Relaxed structures: Y2Zn3Al

In Y2Zn3Al, every Y atom was replaced by Ca, Sc or La. Each began in the structure of Y2Zn3Al, and the atoms and the lattice relaxed within its symmetry.

Y2Zn3Al (Cm), relaxed in PBEsol (our DFT code):
{"group": "Cm", "cell": {"a": 10.224, "b": 4.418, "c": 7.086, "beta": 133.08}, "sites": [["Al", "2a", 0.1327, 0.5, 0.8337], ["Y", "2a", 0.0074, 0, 0.0098], ["Y", "2a", 0.4353, 0.5, 0.4326], ["Zn", "2a", 0.1359, 0.5, 0.4357], ["Zn", "2a", 0.3032, 0, 0.6054], ["Zn", "2a", 0.3071, 0, 0.0096]]}

Y2Zn3Al (Cm), relaxed in SG4 (VASP):
{"group": "Cm", "cell": {"a": 10.237, "b": 4.425, "c": 7.091, "beta": 133.06}, "sites": [["Al", "2a", 0.1327, 0.5, 0.8331], ["Y", "2a", 0.0085, 0, 0.0107], ["Y", "2a", 0.4342, 0.5, 0.4317], ["Zn", "2a", 0.1357, 0.5, 0.4362], ["Zn", "2a", 0.3033, 0, 0.6065], ["Zn", "2a", 0.3071, 0, 0.0087]]}

Y2Zn3Al (Cm), relaxed in r2SCAN+SOC (our DFT code):
{"group": "Cm", "cell": {"a": 10.343, "b": 4.448, "c": 7.165, "beta": 133.16}, "sites": [["Al", "2a", 0.1329, 0.5, 0.8361], ["Y", "2a", 0.0043, 0, 0.0064], ["Y", "2a", 0.4382, 0.5, 0.4356], ["Zn", "2a", 0.1363, 0.5, 0.4352], ["Zn", "2a", 0.3035, 0, 0.6031], ["Zn", "2a", 0.3064, 0, 0.0104]]}

Y2Zn3Al (Cm), relaxed in HSE06 (our DFT code):
{"group": "Cm", "cell": {"a": 10.418, "b": 4.493, "c": 7.18, "beta": 132.94}, "sites": [["Al", "2a", 0.1331, 0.5, 0.8382], ["Y", "2a", 0.002, 0, 0.0041], ["Y", "2a", 0.4404, 0.5, 0.4382], ["Zn", "2a", 0.1367, 0.5, 0.4348], ["Zn", "2a", 0.3037, 0, 0.6011], ["Zn", "2a", 0.3057, 0, 0.0104]]}

Y2Zn3Al (Cm), relaxed in HISS (our DFT code):
{"group": "Cm", "cell": {"a": 10.404, "b": 4.482, "c": 7.17, "beta": 132.94}, "sites": [["Al", "2a", 0.1332, 0.5, 0.838], ["Y", "2a", 0.0015, 0, 0.0036], ["Y", "2a", 0.4407, 0.5, 0.4386], ["Zn", "2a", 0.1368, 0.5, 0.4349], ["Zn", "2a", 0.3036, 0, 0.6009], ["Zn", "2a", 0.3058, 0, 0.0108]]}

Y2Zn3Al (Cm), relaxed in LDA (CP2K):
{"group": "Cm", "cell": {"a": 10.087, "b": 4.363, "c": 7.013, "beta": 133.18}, "sites": [["Al", "2a", 0.1325, 0.5, 0.8329], ["Y", "2a", 0.0079, 0, 0.0105], ["Y", "2a", 0.4348, 0.5, 0.4319], ["Zn", "2a", 0.1357, 0.5, 0.4366], ["Zn", "2a", 0.3036, 0, 0.6058], ["Zn", "2a", 0.307, 0, 0.0091]]}

Ca2Zn3Al (Cm), relaxed in SG4 (VASP):
{"group": "Cm", "cell": {"a": 10.431, "b": 4.477, "c": 7.273, "beta": 132.93}, "sites": [["Al", "2a", 0.1345, 0.5, 0.8199], ["Ca", "2a", 0.0218, 0, 0.0242], ["Ca", "2a", 0.4188, 0.5, 0.4169], ["Zn", "2a", 0.1324, 0.5, 0.445], ["Zn", "2a", 0.3057, 0, 0.618], ["Zn", "2a", 0.3084, 0, 0.0028]]}

Ca2Zn3Al (Cm), relaxed in HISS (our DFT code):
{"group": "Cm", "cell": {"a": 10.669, "b": 4.543, "c": 7.385, "beta": 132.75}, "sites": [["Al", "2a", 0.1358, 0.5, 0.8239], ["Ca", "2a", 0.0159, 0, 0.0183], ["Ca", "2a", 0.4234, 0.5, 0.4213], ["Zn", "2a", 0.1334, 0.5, 0.4462], ["Zn", "2a", 0.3052, 0, 0.0061], ["Zn", "2a", 0.3079, 0, 0.611]]}

Sc2Zn3Al (Cm), relaxed in PBEsol (our DFT code):
{"group": "Cm", "cell": {"a": 9.789, "b": 4.307, "c": 6.38, "beta": 130.41}, "sites": [["Al", "2a", 0.1353, 0.5, 0.8634], ["Sc", "2a", 0.4575, 0.5, 0.4559], ["Sc", "2a", 0.483, 0.5, 0.985], ["Zn", "2a", 0.1377, 0.5, 0.4115], ["Zn", "2a", 0.3012, 0, 0.5725], ["Zn", "2a", 0.3069, 0, 0.0386]]}

Sc2Zn3Al (Cm), relaxed in SG4 (VASP):
{"group": "Cm", "cell": {"a": 9.809, "b": 4.319, "c": 6.378, "beta": 130.32}, "sites": [["Al", "2a", 0.1354, 0.5, 0.8644], ["Sc", "2a", 0.4576, 0.5, 0.4562], ["Sc", "2a", 0.4829, 0.5, 0.9847], ["Zn", "2a", 0.1376, 0.5, 0.4105], ["Zn", "2a", 0.3014, 0, 0.572], ["Zn", "2a", 0.3067, 0, 0.0389]]}

Sc2Zn3Al (Cm), relaxed in r2SCAN+SOC (our DFT code):
{"group": "Cm", "cell": {"a": 9.871, "b": 4.319, "c": 6.501, "beta": 130.86}, "sites": [["Al", "2a", 0.1351, 0.5, 0.8571], ["Sc", "2a", 0.4532, 0.5, 0.4512], ["Sc", "2a", 0.4874, 0.5, 0.9892], ["Zn", "2a", 0.1375, 0.5, 0.4179], ["Zn", "2a", 0.3017, 0, 0.5782], ["Zn", "2a", 0.3068, 0, 0.0332]]}

Sc2Zn3Al (Cm), relaxed in HSE06 (our DFT code):
{"group": "Cm", "cell": {"a": 9.968, "b": 4.375, "c": 6.479, "beta": 130.52}, "sites": [["Al", "2a", 0.1366, 0.5, 0.8681], ["Sc", "2a", 0.4663, 0.5, 0.465], ["Sc", "2a", 0.473, 0.5, 0.9737], ["Zn", "2a", 0.1386, 0.5, 0.4111], ["Zn", "2a", 0.3015, 0, 0.5405], ["Zn", "2a", 0.3056, 0, 0.0684]]}

Sc2Zn3Al (Cm), relaxed in HISS (our DFT code):
{"group": "Cm", "cell": {"a": 9.947, "b": 4.36, "c": 6.479, "beta": 130.62}, "sites": [["Al", "2a", 0.1367, 0.5, 0.8665], ["Sc", "2a", 0.4659, 0.5, 0.4645], ["Sc", "2a", 0.4732, 0.5, 0.9738], ["Zn", "2a", 0.1386, 0.5, 0.4129], ["Zn", "2a", 0.3015, 0, 0.5399], ["Zn", "2a", 0.3058, 0, 0.0692]]}

La2Zn3Al (Cm), relaxed in PBEsol (our DFT code):
{"group": "Cm", "cell": {"a": 10.514, "b": 4.608, "c": 7.342, "beta": 133.38}, "sites": [["Al", "2a", 0.3165, 0.5, 0.1857], ["La", "2a", 0.0024, 0.5, 0.5859], ["La", "2a", 0.4994, 0.5, 0.9737], ["Zn", "2a", 0.1801, 0.5, 0.3741], ["Zn", "2a", 0.181, 0, 0.5478], ["Zn", "2a", 0.3153, 0, 0.006]]}

La2Zn3Al (Cm), relaxed in SG4 (VASP):
{"group": "Cm", "cell": {"a": 10.517, "b": 4.612, "c": 7.341, "beta": 133.37}, "sites": [["Al", "2a", 0.3166, 0.5, 0.1858], ["La", "2a", 0.0021, 0.5, 0.5862], ["La", "2a", 0.4995, 0.5, 0.9733], ["Zn", "2a", 0.1798, 0.5, 0.3737], ["Zn", "2a", 0.1808, 0, 0.5477], ["Zn", "2a", 0.3159, 0, 0.0066]]}

La2Zn3Al (Cm), relaxed in r2SCAN+SOC (our DFT code):
{"group": "Cm", "cell": {"a": 10.676, "b": 4.664, "c": 7.516, "beta": 133.66}, "sites": [["Al", "2a", 0.312, 0.5, 0.1812], ["La", "2a", 0.0031, 0.5, 0.5781], ["La", "2a", 0.4987, 0.5, 0.9815], ["Zn", "2a", 0.1835, 0, 0.549], ["Zn", "2a", 0.1861, 0.5, 0.3792], ["Zn", "2a", 0.3113, 0, 0.0042]]}

La2Zn3Al (Cm), relaxed in HSE06 (our DFT code):
{"group": "Cm", "cell": {"a": 10.761, "b": 4.701, "c": 7.602, "beta": 133.83}, "sites": [["Al", "2a", 0.3096, 0.5, 0.1787], ["La", "2a", 0.0028, 0.5, 0.5746], ["La", "2a", 0.4987, 0.5, 0.9845], ["Zn", "2a", 0.1852, 0, 0.5504], ["Zn", "2a", 0.1888, 0.5, 0.3815], ["Zn", "2a", 0.3097, 0, 0.0035]]}

La2Zn3Al (Cm), relaxed in HISS (our DFT code):
{"group": "Cm", "cell": {"a": 10.759, "b": 4.694, "c": 7.6, "beta": 133.82}, "sites": [["Al", "2a", 0.3098, 0.5, 0.179], ["La", "2a", 0.0027, 0.5, 0.5743], ["La", "2a", 0.4986, 0.5, 0.9846], ["Zn", "2a", 0.1853, 0, 0.5504], ["Zn", "2a", 0.1889, 0.5, 0.3816], ["Zn", "2a", 0.3095, 0, 0.0033]]}

La2Zn3Al (Cm), relaxed in LDA (CP2K):
{"group": "Cm", "cell": {"a": 10.448, "b": 4.558, "c": 7.276, "beta": 133.21}, "sites": [["Al", "2a", 0.3164, 0.5, 0.1855], ["La", "2a", 0.0021, 0.5, 0.5866], ["La", "2a", 0.4996, 0.5, 0.9729], ["Zn", "2a", 0.1807, 0.5, 0.3747], ["Zn", "2a", 0.181, 0, 0.5478], ["Zn", "2a", 0.315, 0, 0.0056]]}

La2Zn3Al (Cm), held on the lattice of Y2Zn3Al, relaxed in r2SCAN (our DFT code):
{"group": "Cm", "cell": {"a": 10.343, "b": 4.449, "c": 7.167, "beta": 133.17}, "sites": [["Al", "2a", 0.1307, 0.5, 0.816], ["La", "2a", 0.0229, 0, 0.0277], ["La", "2a", 0.4192, 0.5, 0.4144], ["Zn", "2a", 0.1355, 0.5, 0.4517], ["Zn", "2a", 0.3055, 0, 0.9922], ["Zn", "2a", 0.3078, 0, 0.6249]]}

La2Zn3Al (Cm), held on the lattice of Y2Zn3Al, relaxed in PBEsol (our DFT code):
{"group": "Cm", "cell": {"a": 10.224, "b": 4.417, "c": 7.086, "beta": 133.08}, "sites": [["Al", "2a", 0.1311, 0.5, 0.8157], ["La", "2a", 0.0246, 0, 0.0287], ["La", "2a", 0.4175, 0.5, 0.4133], ["Zn", "2a", 0.1343, 0.5, 0.4491], ["Zn", "2a", 0.3067, 0, 0.6248], ["Zn", "2a", 0.3074, 0, 0.9952]]}

La2Zn3Al (Cm), held on the lattice of Y2Zn3Al, relaxed in SG4 (VASP):
{"group": "Cm", "cell": {"a": 10.237, "b": 4.424, "c": 7.094, "beta": 133.08}, "sites": [["Al", "2a", 0.1311, 0.5, 0.816], ["La", "2a", 0.0245, 0, 0.0285], ["La", "2a", 0.4176, 0.5, 0.4135], ["Zn", "2a", 0.1343, 0.5, 0.449], ["Zn", "2a", 0.3067, 0, 0.6247], ["Zn", "2a", 0.3073, 0, 0.995]]}

La2Zn3Al (Cm), held on the lattice of Y2Zn3Al, relaxed in r2SCAN+SOC (our DFT code):
{"group": "Cm", "cell": {"a": 10.342, "b": 4.448, "c": 7.165, "beta": 133.15}, "sites": [["Al", "2a", 0.1308, 0.5, 0.8162], ["La", "2a", 0.0225, 0, 0.0274], ["La", "2a", 0.4195, 0.5, 0.4147], ["Zn", "2a", 0.1356, 0.5, 0.4515], ["Zn", "2a", 0.3055, 0, 0.9925], ["Zn", "2a", 0.3078, 0, 0.6245]]}

La2Zn3Al (Cm), held on the lattice of Y2Zn3Al, relaxed in HSE06 (our DFT code):
{"group": "Cm", "cell": {"a": 10.419, "b": 4.493, "c": 7.179, "beta": 132.93}, "sites": [["Al", "2a", 0.1305, 0.5, 0.8197], ["La", "2a", 0.0177, 0, 0.0225], ["La", "2a", 0.4246, 0.5, 0.4195], ["Zn", "2a", 0.1364, 0.5, 0.4505], ["Zn", "2a", 0.3043, 0, 0.9937], ["Zn", "2a", 0.3082, 0, 0.6209]]}

La2Zn3Al (Cm), held on the lattice of Y2Zn3Al, relaxed in HISS (our DFT code):
{"group": "Cm", "cell": {"a": 10.405, "b": 4.483, "c": 7.171, "beta": 132.94}, "sites": [["Al", "2a", 0.1304, 0.5, 0.8191], ["La", "2a", 0.0176, 0, 0.0228], ["La", "2a", 0.4246, 0.5, 0.4194], ["Zn", "2a", 0.1368, 0.5, 0.451], ["Zn", "2a", 0.304, 0, 0.9933], ["Zn", "2a", 0.3083, 0, 0.6212]]}
